Relaxed point defects in Zr6Ga2C (P21/c)

Each is one defect in a periodic cell, named by the atoms that it adds and removes. Nearby atoms may have rearranged, and its site needn't be the most stable one. Unless it was free, the lattice is the bulk crystal's, which may come from another functional.

Cu in place of one Zr atom (C8CuGa16Zr47, net moment 4.9 μB), relaxed in r2SCAN:
72
Lattice="-11.5834 0 0.0138 -5.5952 7.0729 8.7165 22.7737 0 -17.4467" pbc="T T T"
C 11.21 0.005 -17.423
C 16.929 0.016 -17.411
Zr 10.579 0.183 -15.229
Zr 16.401 0.156 -15.175
Zr 7.552 1.439 -13.492
Zr 13.324 1.402 -13.444
Zr 10.367 2.337 -12.707
Zr 16.113 2.363 -12.71
Ga 8.864 0.805 -10.937
Ga 14.655 0.799 -10.93
Zr 13.545 3.355 -10.876
Ga 16.718 4.33 -10.879
Zr 7.781 3.364 -10.835
Ga 10.9 4.322 -10.842
Zr 4.765 2.127 -9.141
Zr 10.555 2.116 -9.131
Zr 9.401 5.938 -9.117
Zr 15.229 5.888 -9.133
C -0.182 0.002 -8.689
C 5.604 0.018 -8.713
Zr 1.766 1.185 -8.294
Zr 7.551 1.195 -8.316
Zr 6.438 4.94 -8.282
Zr 12.229 4.969 -8.304
Ga 0.255 2.764 -6.576
Ga 6.065 2.761 -6.579
Zr 3.436 3.752 -6.566
Zr 9.222 3.803 -6.604
Zr -0.807 0.197 -6.476
Zr 4.978 0.207 -6.484
Ga 2.337 6.301 -6.485
Ga 8.109 6.384 -6.54
Zr -3.828 1.435 -4.776
Zr 1.945 1.441 -4.772
Zr 0.849 4.722 -4.75
Zr 6.64 4.771 -4.787
C 8.597 3.562 -4.382
C 2.801 3.553 -4.338
Zr 4.758 2.374 -3.953
Zr -1.043 2.358 -3.948
Zr 3.636 5.668 -3.917
Zr 9.432 5.664 -3.927
Ga 3.292 0.773 -2.279
Ga -2.534 0.795 -2.21
Zr -3.637 3.349 -2.154
Zr 0.632 6.891 -2.222
Zr 6.437 6.859 -2.205
Zr 2.179 3.304 -2.13
Ga -0.444 4.317 -2.121
Ga 5.317 4.317 -2.118
Zr -6.672 2.103 -0.408
Zr -0.769 2.076 -0.438
Zr -1.937 5.894 -0.385
Zr 3.85 5.904 -0.397
Cu -9.735 1.023 0.426
Zr -3.846 1.189 0.399
Zr -4.939 4.956 0.436
Zr 0.859 4.99 0.421
Ga -11.016 2.708 2.049
Ga -5.376 2.742 2.131
Zr -8.053 3.686 2.108
Zr -2.121 3.704 2.119
Ga -9.029 6.292 2.239
Ga -3.242 6.28 2.237
Zr -10.542 4.693 3.935
Zr -4.732 4.7 3.953
C -2.792 3.529 4.348
C -8.592 3.546 4.353
Zr -1.952 5.627 4.779
Zr -7.751 5.656 4.79
Zr -10.764 6.881 6.525
Zr -4.902 6.864 6.557

Cu in place of one Ga atom (C8CuGa15Zr48, net moment 8.1 μB), relaxed in r2SCAN:
72
Lattice="-11.5834 0 0.0138 -5.5952 7.0729 8.7165 22.7737 0 -17.4467" pbc="T T T"
Zr 10.553 0.193 -15.237
Zr 16.342 0.192 -15.236
Zr 7.535 1.438 -13.549
Zr 13.333 1.406 -13.501
C 8.391 3.513 -13.062
C 14.174 3.521 -13.087
Zr 16.134 2.349 -12.697
Zr 10.314 2.274 -12.631
Cu 8.849 0.784 -10.93
Ga 14.672 0.791 -10.949
Zr 7.735 3.247 -10.855
Zr 13.562 3.336 -10.865
Ga 10.927 4.302 -10.857
Ga 16.716 4.319 -10.865
Zr 10.532 2.083 -9.169
Zr 4.758 2.122 -9.131
Zr 9.434 5.883 -9.135
Zr 15.222 5.895 -9.14
C -0.189 0.002 -8.701
C 5.592 0.003 -8.698
Zr 1.76 1.181 -8.291
Zr 7.54 1.185 -8.283
Zr 6.436 4.958 -8.309
Zr 12.226 4.956 -8.302
Ga 0.263 2.756 -6.577
Ga 6.058 2.762 -6.58
Zr 9.221 3.734 -6.585
Zr 3.439 3.752 -6.564
Zr -0.83 0.207 -6.488
Zr 4.96 0.198 -6.479
Ga 2.326 6.285 -6.504
Ga 8.119 6.282 -6.506
Zr -3.829 1.435 -4.776
Zr 1.972 1.446 -4.79
Zr 0.863 4.725 -4.752
Zr 6.642 4.726 -4.759
C 8.595 3.548 -4.369
C 2.811 3.568 -4.347
Zr 4.757 2.371 -3.953
Zr -1.039 2.379 -3.945
Zr 3.656 5.714 -3.913
Zr 9.444 5.66 -3.948
Ga -2.533 0.789 -2.234
Ga 3.252 0.779 -2.245
Zr 6.473 6.845 -2.197
Zr 0.656 6.938 -2.19
Zr -3.624 3.353 -2.137
Zr 2.192 3.354 -2.13
Ga 5.322 4.323 -2.12
Ga -0.439 4.352 -2.129
Zr -6.645 2.098 -0.427
Zr -0.848 2.123 -0.434
Zr -1.947 5.898 -0.392
Zr 3.844 5.955 -0.449
C -0.005 0.002 -0.019
Zr -9.638 1.173 0.399
Zr -3.851 1.178 0.39
Zr -4.951 4.965 0.449
Zr 0.842 4.967 0.439
Ga -11.119 2.738 2.139
Ga -5.355 2.748 2.12
Zr -7.978 3.733 2.138
Zr -2.15 3.735 2.156
Ga -3.259 6.284 2.245
Ga -9.052 6.284 2.252
Zr -10.55 4.693 3.965
Zr -4.746 4.698 3.96
Zr -7.75 5.637 4.789
Zr -1.959 5.625 4.793
Zr -10.759 6.857 6.488
Zr -4.984 6.887 6.479
C -11.392 7.062 8.707

Cu in place of one C atom (C7CuGa16Zr48, net moment 0.4 μB), relaxed in r2SCAN:
72
Lattice="-11.5834 0 0.0138 -5.5952 7.0729 8.7165 22.7737 0 -17.4467" pbc="T T T"
Zr 16.312 0.21 -15.26
Zr 10.409 0.217 -15.014
Zr 7.546 1.404 -13.498
Zr 13.35 1.456 -13.522
C 14.201 3.55 -13.046
Zr 16.131 2.331 -12.669
Zr 10.34 2.361 -12.669
Ga 8.863 0.762 -10.935
Ga 14.604 0.791 -10.95
Zr 7.76 3.299 -10.902
Zr 13.528 3.346 -10.849
Ga 10.885 4.342 -10.836
Ga 16.717 4.309 -10.848
Zr 4.732 2.051 -9.155
Zr 10.5 2.127 -9.134
Zr 9.366 5.984 -9.138
Zr 15.233 5.771 -9.049
C 11.366 0.01 -8.742
Zr 6.556 4.532 -8.353
Cu 6.187 7.009 -8.435
Zr 1.724 1.185 -8.332
Zr 7.523 1.161 -8.315
Zr 12.201 4.962 -8.305
Ga 0.253 2.74 -6.589
Zr 3.372 3.694 -6.587
Zr 9.269 3.83 -6.564
Ga 8.01 6.374 -6.649
Zr 4.959 0.125 -6.477
Zr -0.832 0.164 -6.5
Ga 5.979 2.643 -6.52
Ga 2.266 6.256 -6.477
Zr -3.824 1.446 -4.757
Zr 1.925 1.409 -4.78
Zr 0.781 4.723 -4.774
Zr 6.629 4.735 -4.832
C 2.769 3.535 -4.4
C 8.578 3.567 -4.372
Zr 4.74 2.358 -3.989
Zr -1.048 2.343 -3.934
Zr 3.59 5.643 -3.927
Zr 9.397 5.689 -3.948
Zr 6.376 6.91 -2.255
Ga 3.27 0.839 -2.248
Zr 2.14 3.396 -2.209
Ga 5.343 4.349 -2.195
Zr 0.631 6.852 -2.226
Ga -2.467 0.769 -2.134
Zr -3.629 3.319 -2.145
Ga -0.502 4.34 -2.145
Zr -6.533 2.129 -0.485
Zr -0.808 2.217 -0.4
Zr 3.83 5.844 -0.404
Zr -1.961 5.887 -0.397
C -0.007 7.041 0.006
Zr -3.79 1.138 0.393
Zr -4.948 4.975 0.4
Zr 0.848 4.951 0.436
Zr -9.27 1.725 0.462
Ga -5.252 2.741 2.095
Zr -2.217 3.738 2.127
Ga -11.219 2.733 2.162
Zr -7.794 3.851 2.236
Ga -3.286 6.292 2.215
Ga -9.073 6.31 2.269
Zr -4.784 4.72 3.934
Zr -10.508 4.694 3.972
C -2.814 3.536 4.334
Zr -2.004 5.659 4.797
Zr -7.745 5.675 4.85
Zr -4.9 6.827 6.389
Zr -10.73 6.87 6.501
C -11.382 7.068 8.699

Cd in place of one Zr atom (C8CdGa16Zr47, net moment 5 μB), relaxed in r2SCAN:
72
Lattice="-11.5834 0 0.0138 -5.5952 7.0729 8.7165 22.7737 0 -17.4467" pbc="T T T"
Zr 10.569 0.164 -15.234
Zr 16.354 0.194 -15.204
Zr 7.538 1.415 -13.493
Zr 13.335 1.428 -13.469
C 19.968 3.517 -13.1
Zr 10.347 2.34 -12.698
Zr 16.124 2.363 -12.701
Ga 8.861 0.796 -10.94
Ga 14.653 0.795 -10.941
Zr 13.541 3.346 -10.866
Ga 16.723 4.327 -10.873
Zr 7.77 3.352 -10.84
Ga 10.898 4.319 -10.848
Zr 15.168 5.83 -9.152
Zr 4.774 2.105 -9.149
Zr 10.545 2.12 -9.136
Zr 9.406 5.915 -9.136
C -0.182 0.008 -8.708
C 17.105 7.032 -8.716
Zr 1.763 1.191 -8.305
Zr 7.556 1.187 -8.316
Zr 6.416 4.928 -8.28
Zr 12.2 4.964 -8.288
Ga 0.254 2.75 -6.573
Ga 6.06 2.751 -6.582
Zr 3.419 3.73 -6.588
Zr 9.227 3.787 -6.598
Zr -0.821 0.188 -6.495
Zr 4.98 0.194 -6.487
Ga 2.332 6.283 -6.487
Ga 8.1 6.325 -6.5
Zr -3.828 1.439 -4.774
Zr 1.942 1.434 -4.78
Zr 0.838 4.717 -4.753
Zr 6.648 4.75 -4.779
C 8.601 3.549 -4.369
C 2.801 3.551 -4.361
Zr 4.758 2.378 -3.977
Zr -1.04 2.338 -3.943
Zr 3.636 5.667 -3.937
Zr 9.44 5.654 -3.922
Ga 3.324 0.761 -2.32
Ga -2.536 0.786 -2.202
Zr 2.193 3.316 -2.161
Ga 5.331 4.342 -2.153
Zr 0.646 6.857 -2.213
Zr 6.432 6.882 -2.22
Zr -3.627 3.341 -2.133
Ga -0.446 4.291 -2.108
Zr -6.592 2.133 -0.471
Zr -0.804 2.051 -0.406
Zr -1.929 5.892 -0.392
Zr 3.852 5.899 -0.41
C -5.846 0.016 0.023
C 0.019 7.063 0.01
Zr -3.847 1.165 0.404
Zr 0.871 4.948 0.435
Zr -4.943 4.961 0.423
Cd -9.451 1.376 0.494
Ga -5.335 2.75 2.124
Zr -2.191 3.707 2.108
Zr -7.954 3.769 2.148
Ga -11.152 2.751 2.157
Ga -9.048 6.3 2.247
Ga -3.253 6.287 2.229
Zr -10.53 4.711 3.967
Zr -4.751 4.717 3.961
C -8.588 3.557 4.366
Zr -1.961 5.61 4.762
Zr -7.734 5.667 4.799
Zr -10.762 6.87 6.523
Zr -4.905 6.871 6.588

Cd in place of one Ga atom (C8CdGa15Zr48, net moment 8.5 μB), relaxed in r2SCAN:
72
Lattice="-11.5834 0 0.0138 -5.5952 7.0729 8.7165 22.7737 0 -17.4467" pbc="T T T"
Zr 10.556 0.217 -15.233
Zr 16.344 0.203 -15.228
Zr 7.554 1.459 -13.575
Zr 13.337 1.421 -13.504
C 8.398 3.532 -13.065
C 14.179 3.535 -13.071
Zr 10.369 2.389 -12.719
Zr 16.13 2.366 -12.69
Cd 8.862 0.706 -10.974
Ga 14.668 0.786 -10.955
Zr 13.56 3.34 -10.853
Ga 16.716 4.326 -10.857
Zr 7.767 3.382 -10.836
Ga 10.914 4.308 -10.838
Zr 4.735 2.136 -9.129
Zr 10.572 2.117 -9.093
Zr 9.429 5.899 -9.126
Zr 15.223 5.899 -9.136
C 5.574 0.008 -8.716
Zr 1.763 1.185 -8.301
Zr 7.512 1.166 -8.29
Zr 6.428 4.967 -8.286
Zr 12.222 4.966 -8.294
Ga 0.271 2.76 -6.565
Ga 6.053 2.752 -6.581
Zr 3.415 3.711 -6.597
Zr 9.218 3.739 -6.59
Zr -0.801 0.193 -6.461
Zr 4.946 0.204 -6.497
Ga 2.334 6.28 -6.504
Ga 8.124 6.292 -6.5
Zr -3.837 1.424 -4.777
Zr 1.95 1.424 -4.775
Zr 6.654 4.711 -4.759
Zr 0.856 4.726 -4.746
C -2.985 3.531 -4.354
C 2.802 3.521 -4.365
Zr 4.756 2.349 -3.964
Zr -1.042 2.366 -3.953
Zr 3.697 5.591 -4.035
Zr 9.435 5.647 -3.947
Ga -2.527 0.786 -2.23
Ga 3.256 0.789 -2.235
Zr 0.509 6.906 -2.226
Zr 6.455 6.861 -2.196
Zr -3.627 3.333 -2.135
Zr 2.186 3.356 -2.136
Ga -0.46 4.324 -2.125
Ga 5.323 4.328 -2.142
Zr -6.635 2.111 -0.426
Zr -0.844 2.119 -0.428
Zr -1.973 5.882 -0.389
Zr 3.873 5.833 -0.314
C -5.795 0 0.002
C 0 0.007 -0.009
C -5.796 7.067 0.023
Zr -9.632 1.187 0.405
Zr -3.844 1.18 0.398
Zr -4.932 4.947 0.429
Zr 0.838 4.979 0.42
Ga -11.103 2.768 2.131
Ga -5.348 2.754 2.124
Zr -2.157 3.751 2.13
Zr -7.975 3.714 2.154
Ga -3.274 6.292 2.241
Ga -9.045 6.283 2.252
Zr -10.54 4.717 3.978
Zr -4.741 4.707 3.969
Zr -7.747 5.645 4.794
Zr -1.948 5.653 4.78
Zr -10.753 6.868 6.505
Zr -4.965 6.874 6.499

Cd in place of one C atom (C7CdGa16Zr48, net moment 3 μB), relaxed in r2SCAN:
72
Lattice="-11.5834 0 0.0138 -5.5952 7.0729 8.7165 22.7737 0 -17.4467" pbc="T T T"
Zr 16.332 0.205 -15.259
Zr 10.469 0.139 -15.046
Zr 7.551 1.393 -13.486
Zr 13.341 1.436 -13.519
C 19.974 3.515 -13.104
C 14.206 3.522 -13.026
Zr 10.34 2.335 -12.662
Zr 16.128 2.328 -12.635
Ga 8.858 0.774 -10.906
Ga 14.605 0.793 -10.935
Zr 7.779 3.322 -10.888
Zr 13.479 3.321 -10.853
Ga 10.85 4.334 -10.836
Ga 16.779 4.349 -10.811
Zr 4.717 2.052 -9.122
Zr 10.489 2.129 -9.103
Zr 15.165 5.724 -9.077
Zr 9.399 5.994 -9.128
Cd 6.305 6.979 -8.809
C 11.357 0.012 -8.713
Zr 1.717 1.187 -8.336
Zr 7.511 1.158 -8.289
Zr 12.206 4.96 -8.306
Zr 6.602 4.34 -8.214
Ga 0.268 2.752 -6.587
Zr 3.393 3.737 -6.568
Ga 8.014 6.373 -6.642
Zr 9.328 3.869 -6.538
Ga 2.287 6.279 -6.493
Zr 4.972 0.038 -6.441
Zr -0.783 0.14 -6.434
Ga 5.892 2.555 -6.428
Zr -3.805 1.472 -4.772
Zr 1.986 1.461 -4.845
Zr 6.629 4.724 -4.831
Zr 0.791 4.766 -4.781
C 2.776 3.58 -4.378
C 8.589 3.586 -4.368
Zr -1.031 2.394 -3.919
Zr 4.731 2.35 -3.925
Zr 3.598 5.68 -3.921
Zr 9.4 5.706 -3.938
Ga 3.139 0.81 -2.221
Zr -3.664 3.311 -2.159
Zr 2.106 3.38 -2.222
Ga -0.483 4.39 -2.156
Ga 5.326 4.363 -2.176
Zr 0.633 6.886 -2.214
Zr 6.373 6.915 -2.235
Ga -2.458 0.772 -2.146
Zr -6.553 2.11 -0.51
Zr -0.891 2.343 -0.405
Zr 3.83 5.848 -0.372
Zr -1.959 5.887 -0.393
C -0.014 7.043 0.024
Zr -3.792 1.133 0.368
Zr -4.939 4.971 0.406
Zr 0.855 4.951 0.448
Zr -9.174 1.89 0.63
Ga -5.227 2.708 2.072
Zr -2.215 3.757 2.132
Ga -11.283 2.682 2.167
Ga -3.302 6.299 2.219
Zr -7.717 3.904 2.293
Ga -9.064 6.316 2.288
Zr -10.511 4.642 3.94
Zr -4.785 4.661 3.884
Zr -2.011 5.652 4.783
Zr -7.795 5.644 4.883
Zr -5.078 6.89 5.916
Zr -10.729 6.849 6.491
C -11.373 7.067 8.694

Ca in place of one Zr atom (C8CaGa16Zr47, net moment 9.3 μB), relaxed in r2SCAN:
72
Lattice="-11.5834 0 0.0138 -5.5952 7.0729 8.7165 22.7737 0 -17.4467" pbc="T T T"
Zr 16.391 0.172 -15.211
Ca 10.599 0.134 -15.077
Zr 7.526 1.449 -13.496
Zr 13.357 1.437 -13.476
Zr 16.141 2.354 -12.703
Zr 10.329 2.424 -12.635
Ga 8.862 0.788 -10.957
Ga 14.646 0.794 -10.954
Zr 7.738 3.337 -10.878
Zr 13.572 3.351 -10.865
Ga 16.691 4.321 -10.879
Ga 10.942 4.348 -10.844
Zr 4.753 2.124 -9.154
Zr 10.546 2.122 -9.157
Zr 9.455 5.892 -9.105
Zr 15.256 5.909 -9.135
C 5.595 0.022 -8.721
C 11.376 0.005 -8.729
C 11.402 7.068 -8.719
Zr 6.493 4.969 -8.352
Zr 1.75 1.182 -8.321
Zr 7.543 1.193 -8.319
Zr 12.255 4.951 -8.322
Ga 0.283 2.754 -6.586
Ga 6.041 2.79 -6.601
Zr 3.363 3.685 -6.568
Zr 9.236 3.727 -6.585
Zr -0.834 0.213 -6.503
Zr 4.953 0.224 -6.502
Ga 2.256 6.266 -6.464
Ga 8.164 6.282 -6.482
Zr -3.841 1.437 -4.785
Zr 1.941 1.398 -4.776
Zr 0.828 4.698 -4.733
Zr 6.683 4.675 -4.719
C -2.979 3.53 -4.339
C 2.771 3.501 -4.338
Zr -1.041 2.353 -3.954
Zr 4.739 2.358 -3.963
Zr 9.443 5.648 -3.926
Zr 3.588 5.572 -3.846
Ga -2.533 0.775 -2.237
Ga 3.271 0.783 -2.219
Zr 0.631 6.88 -2.22
Zr 6.415 6.871 -2.228
Zr -3.596 3.333 -2.109
Zr 2.148 3.316 -2.111
Ga -0.476 4.316 -2.112
Ga 5.352 4.304 -2.115
Zr -6.638 2.1 -0.406
Zr -0.822 2.08 -0.432
Zr -1.953 5.914 -0.402
Zr 3.834 5.894 -0.414
Zr -9.644 1.136 0.403
Zr -3.839 1.176 0.403
Zr -4.952 4.968 0.433
Zr 0.828 4.99 0.422
Ga -11.085 2.797 2.122
Ga -5.349 2.753 2.122
Zr -7.988 3.729 2.133
Zr -2.158 3.777 2.136
Ga -9.055 6.298 2.232
Ga -3.264 6.299 2.226
Zr -4.758 4.713 3.935
Zr -10.548 4.733 3.971
C -2.801 3.557 4.343
C -8.599 3.549 4.359
Zr -7.748 5.658 4.762
Zr -1.966 5.662 4.795
Zr -4.955 6.856 6.409
Zr -10.76 6.9 6.502
C -5.567 7.053 8.616

Ca in place of one Ga atom (C8CaGa15Zr48, net moment 4.1 μB), relaxed in r2SCAN:
72
Lattice="-11.5834 0 0.0138 -5.5952 7.0729 8.7165 22.7737 0 -17.4467" pbc="T T T"
Zr 16.313 0.22 -15.254
Zr 10.557 0.26 -15.235
Zr 7.565 1.459 -13.636
Zr 13.321 1.428 -13.473
C 8.383 3.52 -13.063
C 14.164 3.542 -13.027
Zr 10.372 2.403 -12.769
Zr 16.135 2.37 -12.694
Ca 9.049 0.383 -11.025
Ga 14.727 0.805 -10.938
Ga 16.739 4.326 -10.852
Zr 7.759 3.26 -10.819
Zr 13.586 3.35 -10.819
Ga 10.913 4.296 -10.834
Zr 15.231 5.92 -9.151
Zr 10.583 2.148 -9.062
Zr 4.748 2.156 -9.109
Zr 9.405 5.906 -9.144
C 11.34 0.016 -8.774
C 5.559 0.022 -8.687
Zr 7.52 1.143 -8.258
Zr 1.765 1.202 -8.278
Zr 6.425 4.981 -8.286
Zr 12.194 4.989 -8.304
Zr 3.383 3.678 -6.651
Ga 0.273 2.794 -6.553
Ga 6.056 2.756 -6.581
Zr 9.224 3.774 -6.585
Ga 2.341 6.267 -6.571
Zr 4.939 0.203 -6.479
Ga 8.105 6.314 -6.497
Zr -0.797 0.213 -6.427
Zr -3.831 1.442 -4.767
Zr 1.926 1.413 -4.774
Zr 6.673 4.704 -4.754
Zr 0.861 4.793 -4.735
C -2.969 3.548 -4.353
C 2.787 3.487 -4.414
Zr 3.758 5.484 -4.211
Zr 4.752 2.338 -3.994
Zr -1.033 2.393 -3.947
Zr 9.447 5.669 -3.944
Ga -2.531 0.811 -2.228
Ga 3.246 0.811 -2.243
Zr 2.214 3.405 -2.171
Ga 5.28 4.366 -2.168
Zr 0.469 6.966 -2.215
Zr -3.629 3.364 -2.13
Ga -0.45 4.351 -2.119
Zr 6.621 6.789 -2.135
Zr -6.65 2.137 -0.442
Zr -0.845 2.15 -0.417
Zr -1.979 5.884 -0.371
Zr 3.912 5.723 -0.139
C -5.811 0.022 -0.015
C -0.005 0.033 -0.009
Zr -9.627 1.219 0.405
Zr -3.862 1.197 0.388
Zr -4.912 4.932 0.436
Zr 0.864 5.019 0.411
Ga -11.081 2.809 2.127
Ga -5.365 2.757 2.12
Zr -2.156 3.764 2.137
Zr -8.009 3.668 2.19
Ga -3.288 6.293 2.243
Ga -9.049 6.277 2.308
Zr -10.56 4.726 4.023
Zr -4.733 4.693 3.987
Zr -1.965 5.647 4.801
Zr -7.743 5.652 4.813
Zr -10.767 6.878 6.497
Zr -4.97 6.898 6.509

Ca in place of one C atom (C7CaGa16Zr48, net moment 2.2 μB), relaxed in r2SCAN:
72
Lattice="-11.5834 0 0.0138 -5.5952 7.0729 8.7165 22.7737 0 -17.4467" pbc="T T T"
Zr 16.347 0.157 -15.254
Zr 10.458 0.052 -15.095
Zr 7.549 1.378 -13.475
Zr 13.314 1.402 -13.518
C 8.403 3.487 -13.069
C 14.185 3.502 -13.04
Zr 10.34 2.293 -12.678
Zr 16.109 2.351 -12.631
Ga 8.865 0.787 -10.882
Ga 14.636 0.784 -10.935
Zr 7.783 3.339 -10.87
Zr 13.431 3.269 -10.877
Ga 10.84 4.301 -10.851
Ga 16.818 4.393 -10.81
Zr 4.728 2.082 -9.104
Zr 10.525 2.106 -9.094
Zr 9.436 5.959 -9.12
Zr 15.113 5.626 -9.043
C 11.422 7.041 -8.76
Zr 1.739 1.2 -8.317
Zr 7.532 1.197 -8.273
Zr 12.213 4.92 -8.328
Zr 6.461 4.488 -8.18
Ga 7.984 6.361 -6.68
Ga 0.237 2.756 -6.569
Zr 3.431 3.742 -6.534
Zr 9.283 3.834 -6.536
Ga 2.253 6.265 -6.474
Zr -0.751 0.128 -6.388
Zr 4.992 0.073 -6.424
Ga 5.968 2.584 -6.417
Zr 2.031 1.505 -4.873
Zr 6.642 4.735 -4.796
Zr 0.803 4.753 -4.754
Zr -3.781 1.438 -4.73
C 8.596 3.569 -4.355
C 2.792 3.604 -4.337
Zr -1.022 2.415 -3.867
Zr 4.741 2.35 -3.905
Zr 3.609 5.696 -3.905
Zr 9.404 5.697 -3.949
Ga 3.106 0.779 -2.233
Zr -3.704 3.297 -2.151
Zr 2.129 3.363 -2.173
Ga 5.31 4.366 -2.152
Ga -0.428 4.461 -2.181
Zr 0.642 6.943 -2.195
Zr 6.405 6.906 -2.203
Ga -2.428 0.758 -2.093
Ca 0.667 0.217 -0.472
Zr -6.546 2.078 -0.534
Zr -1.086 2.568 -0.394
Zr -1.936 5.911 -0.379
Zr 3.852 5.868 -0.346
C -5.798 7.067 0.046
C 0.005 7.07 0.04
Zr -3.791 1.09 0.372
Zr -4.91 4.948 0.419
Zr 0.869 4.969 0.462
Zr -9.019 1.882 0.828
Ga -11.315 2.59 2.102
Ga -5.245 2.656 2.052
Zr -2.2 3.782 2.16
Zr -7.695 3.936 2.312
Ga -9.063 6.322 2.293
Ga -3.307 6.316 2.254
Zr -4.779 4.587 3.829
Zr -10.545 4.591 3.873
Zr -1.998 5.626 4.783
Zr -7.882 5.612 4.934
Zr -5.176 6.839 5.546
Zr -10.739 6.82 6.467

Mn in place of one Zr atom (C8Ga16MnZr47, net moment 2.8 μB), relaxed in r2SCAN:
72
Lattice="-11.5834 0 0.0138 -5.5952 7.0729 8.7165 22.7737 0 -17.4467" pbc="T T T"
Zr 10.583 0.198 -15.223
Zr 16.375 0.176 -15.196
Zr 7.557 1.432 -13.496
Zr 13.335 1.407 -13.469
C 8.404 3.529 -13.08
Zr 10.368 2.342 -12.694
Zr 16.126 2.36 -12.7
Ga 8.869 0.797 -10.942
Ga 14.652 0.796 -10.937
Zr 13.548 3.35 -10.878
Ga 16.72 4.326 -10.866
Zr 7.778 3.346 -10.845
Ga 10.907 4.32 -10.841
Zr 4.764 2.119 -9.14
Zr 10.555 2.116 -9.137
Zr 9.41 5.922 -9.114
Zr 15.236 5.901 -9.129
C -0.183 0.004 -8.693
C 5.607 0.014 -8.712
Zr 1.767 1.182 -8.299
Zr 7.554 1.191 -8.311
Zr 6.448 4.959 -8.29
Zr 12.235 4.973 -8.3
Ga 0.265 2.764 -6.58
Ga 6.065 2.763 -6.584
Zr 3.435 3.746 -6.563
Zr 9.224 3.775 -6.594
Zr -0.81 0.204 -6.479
Zr 4.98 0.204 -6.484
Ga 2.344 6.298 -6.487
Ga 8.111 6.345 -6.524
Zr -3.833 1.432 -4.774
Zr 1.943 1.435 -4.772
Zr 0.849 4.724 -4.752
Zr 6.634 4.75 -4.775
C 8.589 3.557 -4.378
C 2.793 3.547 -4.337
Zr -1.047 2.362 -3.952
Zr 4.743 2.366 -3.946
Zr 3.638 5.659 -3.917
Zr 9.433 5.664 -3.937
Ga -2.539 0.793 -2.219
Ga 3.261 0.777 -2.243
Zr 0.64 6.888 -2.218
Zr 6.434 6.862 -2.213
Zr 2.168 3.313 -2.117
Zr -3.624 3.352 -2.148
Ga -0.454 4.327 -2.13
Ga 5.323 4.314 -2.116
Zr -6.679 2.109 -0.397
Zr -0.793 2.093 -0.449
Zr -1.936 5.898 -0.387
Zr 3.852 5.906 -0.397
C -11.571 0.011 0.024
C -5.829 0.013 0.019
Mn -9.712 1.064 0.402
Zr -3.855 1.181 0.397
Zr -4.94 4.962 0.439
Zr 0.861 4.981 0.418
Ga -11.033 2.723 2.062
Ga -5.351 2.746 2.133
Zr -8.018 3.696 2.114
Zr -2.123 3.715 2.133
Ga -9.033 6.289 2.242
Ga -3.241 6.281 2.238
Zr -10.544 4.697 3.941
Zr -4.731 4.701 3.956
C -8.586 3.54 4.353
Zr -7.751 5.647 4.79
Zr -1.953 5.637 4.787
Zr -10.767 6.872 6.51
Zr -4.936 6.872 6.531

Mn in place of one Ga atom (C8Ga15MnZr48, net moment 5.6 μB), relaxed in r2SCAN:
72
Lattice="-11.5834 0 0.0138 -5.5952 7.0729 8.7165 22.7737 0 -17.4467" pbc="T T T"
Zr 10.552 0.217 -15.24
Zr 16.343 0.192 -15.235
Zr 7.553 1.43 -13.538
Zr 13.334 1.407 -13.51
C 8.394 3.532 -13.068
C 14.165 3.527 -13.086
Zr 16.115 2.362 -12.699
Zr 10.317 2.271 -12.616
Ga 14.656 0.786 -10.955
Mn 8.812 0.701 -10.95
Zr 7.772 3.216 -10.855
Zr 13.556 3.332 -10.867
Ga 16.735 4.308 -10.86
Ga 10.931 4.315 -10.849
Zr 10.501 2.074 -9.17
Zr 4.717 2.138 -9.109
Zr 9.435 5.893 -9.135
Zr 15.221 5.886 -9.145
C -0.175 -0.001 -8.681
C 5.563 0.015 -8.693
Zr 1.751 1.183 -8.295
Zr 7.533 1.164 -8.319
Zr 6.427 4.961 -8.302
Zr 12.216 4.951 -8.3
Ga 0.267 2.753 -6.569
Ga 6.072 2.755 -6.585
Zr 3.444 3.746 -6.564
Zr 9.23 3.75 -6.583
Zr -0.812 0.191 -6.47
Zr 4.946 0.205 -6.475
Ga 2.326 6.283 -6.519
Ga 8.119 6.285 -6.512
Zr -3.815 1.435 -4.777
Zr 1.977 1.445 -4.781
Zr 0.87 4.729 -4.753
Zr 6.658 4.716 -4.761
C -2.977 3.546 -4.353
C 2.809 3.567 -4.347
Zr 4.764 2.369 -3.954
Zr 3.713 5.685 -3.966
Zr 9.454 5.658 -3.952
Zr -1.027 2.374 -3.949
Ga -2.526 0.782 -2.236
Ga 3.247 0.79 -2.24
Zr 6.432 6.871 -2.201
Zr 0.582 6.952 -2.211
Zr -3.611 3.336 -2.133
Zr 2.203 3.372 -2.132
Ga -0.437 4.345 -2.125
Ga 5.346 4.315 -2.116
Zr -6.642 2.1 -0.424
Zr -0.854 2.126 -0.423
Zr -1.963 5.894 -0.391
Zr 3.864 5.951 -0.417
C -0.011 0.003 -0.02
Zr -9.642 1.178 0.391
Zr -3.85 1.18 0.39
Zr -4.939 4.958 0.447
Zr 0.827 4.985 0.439
Ga -5.347 2.747 2.127
Ga -11.107 2.756 2.133
Zr -7.978 3.741 2.13
Zr -2.139 3.746 2.166
Ga -3.273 6.289 2.249
Ga -9.051 6.29 2.253
Zr -10.559 4.706 3.966
Zr -4.743 4.698 3.971
Zr -7.746 5.635 4.788
Zr -1.954 5.639 4.797
Zr -10.756 6.865 6.489
Zr -4.991 6.89 6.473
C -11.389 7.064 8.71
